Relaxed structures from a DFT study of Zn on Ge's site at the 30° Shockley partial in Ge (Fd-3m)

They can include metastable forms and reference structures, such as a clean host or a free molecule. Learned potentials proposed many of the starting structures, and made any amorphous part.

The defect in the dipole's cell (Ge575Zn, charge -1), relaxed in r2SCAN:
576
Lattice="21.4749 -19.7064 0.976 20.3655 19.7064 -0.8394 0 0 16.0607" pbc="T T T"
Ge 12.506 9.425 -0.336
Ge 28.77 10.25 -0.283
Ge 17.219 6.146 -0.164
Ge 26.493 6.96 -0.194
Ge 19.519 9.418 -0.151
Ge 26.469 9.411 -0.202
Ge 14.845 10.242 -0.214
Ge 14.865 12.714 -0.189
Ge 21.942 2.859 -0.057
Ge 17.276 3.686 -0.096
Ge 24.246 3.682 -0.086
Ge 24.186 6.137 -0.141
Ge 19.542 6.958 -0.137
Ge 21.84 10.233 -0.149
Ge 21.848 12.693 -0.116
Ge 17.208 13.52 -0.123
Ge 24.164 13.512 -0.146
Ge 24.204 15.97 -0.077
Ge 17.275 15.984 -0.041
Ge 19.616 16.805 -0.021
Ge 19.747 -0.417 0.084
Ge 15.197 0.403 0.072
Ge 22.047 0.402 0.06
Ge 12.932 -0.43 0.153
Ge 12.967 -2.902 0.286
Ge 26.909 -2.874 0.259
Ge 29.373 -6.949 0.425
Zn 31.693 -3.574 0.402
Ge 10.745 -6.304 0.459
Ge 31.666 -6.007 0.531
Ge 10.738 -3.897 0.457
Ge 8.408 -7.024 0.581
Ge 6.139 -2.895 0.699
Ge 33.974 -2.847 0.923
Ge 6.202 -0.409 0.876
Ge 3.945 0.429 0.977
Ge 41.291 -0.428 1.113
Ge 39.004 0.413 1.178
Ge 4.231 2.888 1.204
Ge 6.599 3.691 1.281
Ge 34.307 -0.419 1.378
Ge 6.648 6.158 1.368
Ge 34.562 3.76 1.499
Ge 34.585 6.2 1.542
Ge 8.995 6.947 1.581
Ge 32.26 2.977 1.718
Ge 13.708 6.136 1.746
Ge 29.958 7.006 1.67
Ge 29.942 9.445 1.693
Ge 11.35 10.276 1.65
Ge 9.597 -0.654 1.793
Ge 11.431 2.811 1.752
Ge 13.752 3.671 1.831
Ge 27.665 6.152 1.8
Ge 16.036 6.961 1.827
Ge 16.021 9.426 1.806
Ge 25.31 10.226 1.815
Ge 25.31 12.677 1.842
Ge 18.456 2.862 1.936
Ge 25.42 2.861 1.921
Ge 20.769 3.679 1.939
Ge 27.714 3.697 1.853
Ge 20.709 6.137 1.88
Ge 23.023 6.953 1.868
Ge 22.998 9.409 1.855
Ge 18.351 10.239 1.853
Ge 18.367 12.702 1.886
Ge 20.695 13.517 1.901
Ge 30.096 -0.429 2.015
Ge 25.56 0.404 2.01
Ge 20.752 15.977 1.979
Ge 23.074 16.806 1.955
Ge 16.285 -0.421 2.133
Ge 23.258 -0.418 2.056
Ge 11.745 0.384 2.133
Ge 18.585 0.406 2.09
Ge 18.763 -16.82 2.198
Ge 21.084 -15.987 2.174
Ge 21.071 -3.688 2.207
Ge 16.42 -2.878 2.224
Ge 23.384 -2.874 2.209
Ge 21.14 -13.527 2.251
Ge 16.525 -12.69 2.309
Ge 23.465 -12.706 2.265
Ge 16.527 -10.239 2.334
Ge 23.485 -10.243 2.298
Ge 18.838 -9.42 2.294
Ge 25.813 -9.425 2.342
Ge 18.816 -6.964 2.28
Ge 25.814 -6.959 2.321
Ge 14.172 -6.167 2.347
Ge 21.129 -6.146 2.268
Ge 14.127 -3.712 2.291
Ge 28.115 -3.655 2.326
Ge 30.45 -2.86 2.314
Ge 32.252 0.614 2.343
Ge 28.141 -6.129 2.386
Ge 9.579 -3.011 2.431
Ge 30.495 -10.273 2.506
Ge 11.895 -9.464 2.457
Ge 11.88 -7.024 2.479
Ge 32.824 -6.952 2.535
Ge 7.252 -6.219 2.609
Ge 7.274 -3.78 2.653
Ge 35.173 -6.152 2.782
Ge 7.576 0.377 2.801
Ge 35.253 -3.677 2.851
Ge 37.614 -2.901 2.965
Ge 2.83 -0.426 2.977
Ge 0.545 0.416 3.041
Ge 37.896 -0.44 3.184
Ge 35.645 0.414 3.288
Ge 7.799 2.825 3.271
Ge 35.703 2.891 3.459
Ge 10.174 6.083 3.624
Ge 33.429 7.007 3.568
Ge 10.17 3.586 3.686
Ge 31.1 3.875 3.687
Ge 31.093 6.283 3.689
Ge 12.511 6.936 3.729
Ge 12.512 9.418 3.679
Ge 28.787 10.234 3.731
Ge 26.504 6.965 3.817
Ge 26.475 9.417 3.811
Ge 14.846 10.245 3.803
Ge 14.862 12.719 3.823
Ge 14.946 2.853 3.883
Ge 28.866 2.89 3.862
Ge 17.269 3.679 3.922
Ge 24.254 3.68 3.926
Ge 17.213 6.14 3.852
Ge 24.197 6.137 3.872
Ge 19.536 6.956 3.878
Ge 19.518 9.417 3.862
Ge 21.84 10.234 3.866
Ge 21.855 12.695 3.896
Ge 17.206 13.518 3.9
Ge 24.174 13.514 3.867
Ge 24.224 15.974 3.933
Ge 28.914 0.42 3.981
Ge 21.95 2.861 3.956
Ge 17.278 15.98 3.99
Ge 19.611 16.806 4.007
Ge 19.795 -0.414 4.086
Ge 26.649 -0.417 4.072
Ge 15.072 0.4 4.12
Ge 22.094 0.405 4.061
Ge 22.219 -16.817 4.175
Ge 17.637 -15.977 4.23
Ge 24.558 -15.985 4.196
Ge 17.594 -3.696 4.231
Ge 24.555 -3.691 4.248
Ge 19.896 -2.871 4.203
Ge 12.764 -0.456 4.231
Ge 17.675 -13.522 4.297
Ge 24.621 -13.522 4.276
Ge 19.988 -12.7 4.268
Ge 26.96 -12.708 4.341
Ge 19.997 -10.241 4.299
Ge 22.315 -9.423 4.301
Ge 15.346 -6.974 4.342
Ge 22.298 -6.964 4.286
Ge 17.651 -6.151 4.288
Ge 24.619 -6.151 4.31
Ge 12.969 -2.904 4.307
Ge 26.868 -2.869 4.276
Ge 13.067 -10.268 4.432
Ge 26.991 -10.237 4.364
Ge 15.367 -9.425 4.351
Ge 29.344 -6.932 4.426
Ge 31.668 -3.578 4.438
Ge 29.329 -9.418 4.484
Ge 10.698 -6.176 4.483
Ge 31.686 -6.078 4.521
Ge 10.681 -3.712 4.489
Ge 8.404 -7.024 4.598
Ge 6.183 -2.926 4.705
Ge 6.399 -0.458 4.822
Ge 34.072 -2.867 4.866
Ge 4.098 0.409 4.941
Ge 32.313 0.627 4.913
Ge 41.231 -0.427 5.177
Ge 4.255 2.879 5.207
Ge 34.451 -0.432 5.258
Ge 38.945 0.413 5.252
Ge 6.615 3.683 5.276
Ge 6.658 6.155 5.372
Ge 34.583 3.775 5.483
Ge 32.29 2.978 5.596
Ge 34.591 6.211 5.553
Ge 9.002 6.946 5.589
Ge 29.953 7.011 5.736
Ge 29.941 9.449 5.735
Ge 11.347 10.278 5.655
Ge 11.401 2.793 5.782
Ge 13.698 6.121 5.768
Ge 27.658 6.159 5.825
Ge 16.029 6.951 5.844
Ge 16.021 9.418 5.819
Ge 25.308 10.224 5.83
Ge 30.264 -0.375 5.91
Ge 18.46 2.863 5.947
Ge 25.413 2.866 5.945
Ge 13.736 3.65 5.853
Ge 27.704 3.706 5.865
Ge 20.711 6.138 5.891
Ge 23.025 6.953 5.877
Ge 22.997 9.408 5.868
Ge 18.353 10.231 5.869
Ge 18.373 12.694 5.899
Ge 25.304 12.673 5.862
Ge 20.701 13.515 5.914
Ge 20.771 3.681 5.95
Ge 20.766 15.975 5.991
Ge 23.089 16.808 5.964
Ge 16.323 -0.423 6.097
Ge 23.226 -0.418 6.105
Ge 18.612 0.408 6.07
Ge 25.518 0.409 6.075
Ge 18.755 -16.818 6.223
Ge 21.079 -15.984 6.198
Ge 21.06 -3.689 6.229
Ge 16.423 -2.88 6.23
Ge 23.369 -2.873 6.232
Ge 21.136 -13.524 6.27
Ge 16.531 -12.685 6.319
Ge 23.461 -12.699 6.284
Ge 16.527 -10.236 6.35
Ge 23.485 -10.236 6.313
Ge 18.838 -9.419 6.312
Ge 18.812 -6.964 6.3
Ge 25.813 -6.952 6.334
Ge 21.125 -6.147 6.287
Ge 14.132 -3.716 6.311
Ge 28.107 -3.654 6.319
Ge 11.572 0.357 6.256
Ge 11.895 -9.467 6.444
Ge 25.816 -9.419 6.36
Ge 11.885 -7.03 6.442
Ge 14.177 -6.17 6.355
Ge 28.147 -6.128 6.407
Ge 30.45 -2.811 6.388
Ge 30.494 -10.272 6.522
Ge 32.83 -6.94 6.582
Ge 7.245 -6.225 6.63
Ge 9.547 -3 6.58
Ge 7.254 -3.788 6.701
Ge 35.178 -6.156 6.808
Ge 35.217 -3.683 6.903
Ge 2.901 -0.424 6.936
Ge 7.391 0.415 6.925
Ge 37.582 -2.89 6.976
Ge 0.615 0.417 7.013
Ge 37.74 -0.419 7.243
Ge 9.527 -0.647 7.255
Ge 7.763 2.849 7.304
Ge 35.434 0.442 7.362
Ge 35.653 2.909 7.478
Ge 10.164 6.089 7.643
Ge 33.431 7.009 7.583
Ge 10.152 3.594 7.707
Ge 31.158 3.694 7.687
Ge 31.138 6.157 7.696
Ge 12.503 6.942 7.742
Ge 12.508 9.428 7.694
Ge 28.769 10.251 7.747
Ge 26.489 6.966 7.835
Ge 26.467 9.415 7.828
Ge 14.849 10.239 7.816
Ge 14.871 12.711 7.843
Ge 29.08 0.44 7.938
Ge 14.963 2.848 7.894
Ge 28.867 2.889 7.866
Ge 17.276 3.685 7.935
Ge 24.242 3.685 7.944
Ge 17.22 6.145 7.866
Ge 24.185 6.14 7.889
Ge 19.543 6.957 7.893
Ge 19.521 9.417 7.88
Ge 21.842 10.232 7.882
Ge 21.849 12.692 7.914
Ge 17.213 13.517 7.907
Ge 24.165 13.512 7.885
Ge 21.939 2.861 7.972
Ge 17.275 15.98 7.991
Ge 24.209 15.97 7.953
Ge 19.617 16.806 8.01
Ge 19.743 -0.416 8.114
Ge 26.768 -0.412 8.053
Ge 15.198 0.4 8.102
Ge 22.041 0.404 8.088
Ge 22.236 -16.816 8.184
Ge 24.573 -15.986 8.2
Ge 17.58 -3.694 8.249
Ge 19.88 -2.872 8.221
Ge 12.932 -0.431 8.183
Ge 17.612 -15.986 8.25
Ge 17.662 -13.526 8.315
Ge 24.628 -13.524 8.285
Ge 19.98 -12.704 8.286
Ge 19.996 -10.244 8.314
Ge 22.316 -9.423 8.318
Ge 22.302 -6.962 8.3
Ge 17.639 -6.151 8.306
Ge 24.626 -6.146 8.327
Ge 24.569 -3.684 8.254
Ge 12.968 -2.902 8.316
Ge 26.894 -2.866 8.292
Ge 26.968 -12.716 8.351
Ge 13.049 -10.25 8.449
Ge 26.991 -10.243 8.379
Ge 15.36 -9.431 8.368
Ge 15.333 -6.979 8.361
Ge 29.328 -9.424 8.502
Ge 29.331 -6.938 8.454
Ge 10.745 -6.304 8.489
Ge 10.739 -3.897 8.487
Ge 31.661 -3.588 8.49
Ge 8.408 -7.024 8.612
Ge 31.669 -6.085 8.558
Ge 6.144 -2.895 8.729
Ge 34.037 -2.841 8.918
Ge 6.204 -0.409 8.906
Ge 3.948 0.43 9.008
Ge 41.292 -0.426 9.144
Ge 39.005 0.413 9.21
Ge 4.233 2.889 9.235
Ge 6.601 3.692 9.312
Ge 34.262 -0.392 9.388
Ge 6.648 6.16 9.4
Ge 34.562 3.762 9.531
Ge 34.583 6.202 9.573
Ge 8.997 6.947 9.611
Ge 32.256 2.992 9.747
Ge 29.957 7.007 9.7
Ge 29.941 9.447 9.723
Ge 11.346 10.278 9.675
Ge 9.598 -0.654 9.823
Ge 11.432 2.81 9.782
Ge 13.71 6.132 9.773
Ge 27.662 6.158 9.827
Ge 16.022 9.426 9.839
Ge 25.31 10.227 9.847
Ge 25.416 2.865 9.949
Ge 13.754 3.667 9.859
Ge 27.707 3.706 9.879
Ge 20.709 6.137 9.911
Ge 16.036 6.96 9.857
Ge 23.023 6.953 9.899
Ge 22.998 9.409 9.886
Ge 18.353 10.237 9.884
Ge 18.368 12.7 9.919
Ge 25.31 12.677 9.873
Ge 20.696 13.517 9.931
Ge 30.088 -0.398 10.038
Ge 25.55 0.408 10.04
Ge 18.456 2.862 9.967
Ge 20.768 3.679 9.97
Ge 20.757 15.977 10.007
Ge 23.078 16.806 9.983
Ge 23.25 -0.416 10.083
Ge 18.584 0.407 10.121
Ge 18.763 -16.819 10.229
Ge 21.085 -15.986 10.205
Ge 21.063 -3.689 10.235
Ge 23.373 -2.872 10.237
Ge 16.285 -0.422 10.164
Ge 11.746 0.383 10.163
Ge 21.139 -13.527 10.281
Ge 16.524 -12.69 10.34
Ge 23.465 -12.705 10.296
Ge 23.484 -10.242 10.328
Ge 18.837 -9.421 10.325
Ge 18.814 -6.965 10.31
Ge 21.127 -6.146 10.299
Ge 14.125 -3.712 10.322
Ge 28.086 -3.672 10.347
Ge 16.418 -2.878 10.257
Ge 16.525 -10.239 10.364
Ge 25.813 -9.426 10.376
Ge 25.804 -6.96 10.354
Ge 14.171 -6.167 10.378
Ge 28.134 -6.14 10.439
Ge 30.414 -2.825 10.427
Ge 32.238 0.637 10.394
Ge 30.492 -10.271 10.544
Ge 11.894 -9.462 10.487
Ge 11.88 -7.023 10.51
Ge 9.581 -3.011 10.462
Ge 32.832 -6.939 10.615
Ge 7.252 -6.219 10.639
Ge 7.276 -3.78 10.684
Ge 35.185 -6.162 10.819
Ge 7.577 0.376 10.831
Ge 35.223 -3.694 10.923
Ge 37.599 -2.901 10.985
Ge 2.831 -0.426 11.007
Ge 0.546 0.416 11.071
Ge 37.888 -0.441 11.211
Ge 35.627 0.39 11.322
Ge 7.799 2.825 11.301
Ge 35.695 2.877 11.486
Ge 33.428 7.008 11.599
Ge 10.17 3.586 11.715
Ge 31.098 3.879 11.722
Ge 10.173 6.083 11.654
Ge 31.091 6.286 11.72
Ge 12.512 9.416 11.707
Ge 12.511 6.934 11.751
Ge 26.504 6.966 11.848
Ge 26.475 9.417 11.842
Ge 14.845 10.246 11.833
Ge 28.787 10.234 11.762
Ge 14.946 2.853 11.913
Ge 28.861 2.897 11.881
Ge 17.212 6.14 11.883
Ge 24.197 6.138 11.903
Ge 19.536 6.956 11.91
Ge 19.518 9.417 11.894
Ge 21.84 10.234 11.897
Ge 14.859 12.721 11.874
Ge 21.855 12.695 11.927
Ge 17.204 13.519 11.929
Ge 24.174 13.514 11.897
Ge 28.896 0.434 12.009
Ge 21.95 2.861 11.987
Ge 17.269 3.679 11.953
Ge 24.254 3.681 11.958
Ge 17.274 15.982 12.015
Ge 24.224 15.974 11.963
Ge 19.609 16.806 12.027
Ge 19.795 -0.414 12.117
Ge 26.637 -0.416 12.098
Ge 22.094 0.405 12.093
Ge 22.219 -16.817 12.205
Ge 24.558 -15.985 12.227
Ge 19.896 -2.871 12.235
Ge 15.072 0.4 12.152
Ge 17.63 -15.985 12.261
Ge 17.671 -13.526 12.328
Ge 24.621 -13.523 12.308
Ge 19.985 -12.703 12.299
Ge 19.995 -10.243 12.329
Ge 22.314 -9.425 12.332
Ge 22.297 -6.965 12.317
Ge 17.651 -6.151 12.32
Ge 24.619 -6.151 12.347
Ge 17.594 -3.696 12.263
Ge 24.553 -3.691 12.265
Ge 12.968 -2.904 12.339
Ge 26.864 -2.867 12.314
Ge 12.764 -0.456 12.262
Ge 26.96 -12.709 12.373
Ge 26.99 -10.238 12.399
Ge 15.367 -9.424 12.382
Ge 15.345 -6.973 12.373
Ge 13.067 -10.266 12.463
Ge 29.328 -9.421 12.524
Ge 29.34 -6.935 12.479
Ge 10.698 -6.175 12.514
Ge 10.681 -3.712 12.521
Ge 31.643 -3.575 12.527
Ge 8.404 -7.024 12.629
Ge 31.678 -6.078 12.592
Ge 6.183 -2.926 12.736
Ge 34.056 -2.875 12.941
Ge 6.399 -0.458 12.852
Ge 4.097 0.408 12.971
Ge 32.292 0.621 12.963
Ge 41.227 -0.428 13.203
Ge 4.254 2.877 13.238
Ge 34.435 -0.436 13.303
Ge 38.938 0.41 13.283
Ge 6.614 3.681 13.306
Ge 6.656 6.151 13.404
Ge 34.581 3.771 13.512
Ge 32.287 2.976 13.63
Ge 34.59 6.208 13.581
Ge 9 6.944 13.62
Ge 11.35 10.27 13.679
Ge 11.4 2.794 13.813
Ge 13.696 6.124 13.796
Ge 29.953 7.011 13.769
Ge 29.941 9.449 13.766
Ge 30.229 -0.399 13.914
Ge 13.734 3.652 13.882
Ge 27.707 3.701 13.897
Ge 20.712 6.138 13.922
Ge 27.659 6.155 13.854
Ge 16.028 6.952 13.873
Ge 23.025 6.953 13.909
Ge 16.018 9.42 13.852
Ge 22.997 9.408 13.899
Ge 18.35 10.233 13.898
Ge 25.309 10.223 13.861
Ge 18.371 12.697 13.931
Ge 25.304 12.673 13.893
Ge 20.699 13.515 13.943
Ge 18.461 2.863 13.978
Ge 25.415 2.863 13.975
Ge 20.772 3.68 13.982
Ge 20.76 15.976 14.017
Ge 23.084 16.807 13.991
Ge 16.323 -0.422 14.128
Ge 23.23 -0.419 14.135
Ge 18.613 0.408 14.102
Ge 25.523 0.407 14.111
Ge 21.076 -15.985 14.228
Ge 18.752 -16.821 14.252
Ge 21.135 -13.525 14.3
Ge 16.53 -12.687 14.349
Ge 23.46 -12.7 14.315
Ge 23.486 -10.236 14.344
Ge 18.839 -9.419 14.342
Ge 18.814 -6.964 14.331
Ge 21.126 -6.147 14.318
Ge 14.133 -3.715 14.342
Ge 21.067 -3.689 14.256
Ge 28.127 -3.636 14.331
Ge 16.425 -2.879 14.262
Ge 23.379 -2.875 14.261
Ge 11.572 0.358 14.287
Ge 16.528 -10.236 14.379
Ge 25.815 -9.417 14.394
Ge 25.823 -6.949 14.369
Ge 14.177 -6.17 14.385
Ge 11.896 -9.467 14.475
Ge 11.885 -7.029 14.472
Ge 28.153 -6.115 14.46
Ge 30.449 -2.789 14.492
Ge 30.495 -10.276 14.56
Ge 9.546 -3 14.611
Ge 32.813 -6.959 14.659
Ge 7.244 -6.225 14.661
Ge 7.252 -3.788 14.732
Ge 35.16 -6.145 14.846
Ge 35.216 -3.67 14.992
Ge 37.581 -2.894 14.998
Ge 2.898 -0.425 14.965
Ge 0.61 0.414 15.041
Ge 7.39 0.415 14.955
Ge 9.526 -0.647 15.286
Ge 37.738 -0.423 15.273
Ge 7.762 2.849 15.335
Ge 35.433 0.442 15.405
Ge 35.655 2.908 15.506
Ge 33.432 7.007 15.613
Ge 10.151 3.595 15.737
Ge 31.158 3.691 15.723
Ge 10.164 6.089 15.674
Ge 31.139 6.154 15.727
Ge 12.503 6.942 15.773
Ge 14.961 2.853 15.925
Ge 28.869 2.879 15.898
Ge 29.093 0.433 15.973
Ge 26.78 -0.418 16.085
Ge 22.233 -16.82 16.213
Ge 24.568 -15.991 16.23
Ge 17.611 -15.985 16.28
Ge 17.663 -13.526 16.345
Ge 24.624 -13.53 16.315
Ge 19.98 -12.703 16.316
Ge 19.998 -10.243 16.345
Ge 22.317 -9.422 16.348
Ge 22.306 -6.961 16.331
Ge 17.64 -6.151 16.336
Ge 17.586 -3.693 16.279
Ge 24.581 -3.682 16.285
Ge 19.888 -2.873 16.251
Ge 26.961 -12.724 16.381
Ge 26.988 -10.254 16.409
Ge 15.361 -9.431 16.398
Ge 15.334 -6.979 16.391
Ge 24.629 -6.144 16.358
Ge 13.051 -10.251 16.479
Ge 29.315 -9.426 16.533
